Relaxed crystal structures

SbO2 (P42/mnm), relaxed in r2SCAN:
{"group": "P4_2/mnm", "cell": {"a": 4.921, "c": 3.358}, "sites": [["Sb", "2a", 0, 0, 0], ["O", "4f", 0.306, 0.306, 0]]}

BiO2 (P42/mnm), relaxed in HSE06:
{"group": "P4_2/mnm", "cell": {"a": 5.097, "c": 3.502}, "sites": [["Bi", "2a", 0, 0, 0], ["O", "4f", 0.3067, 0.3067, 0]]}
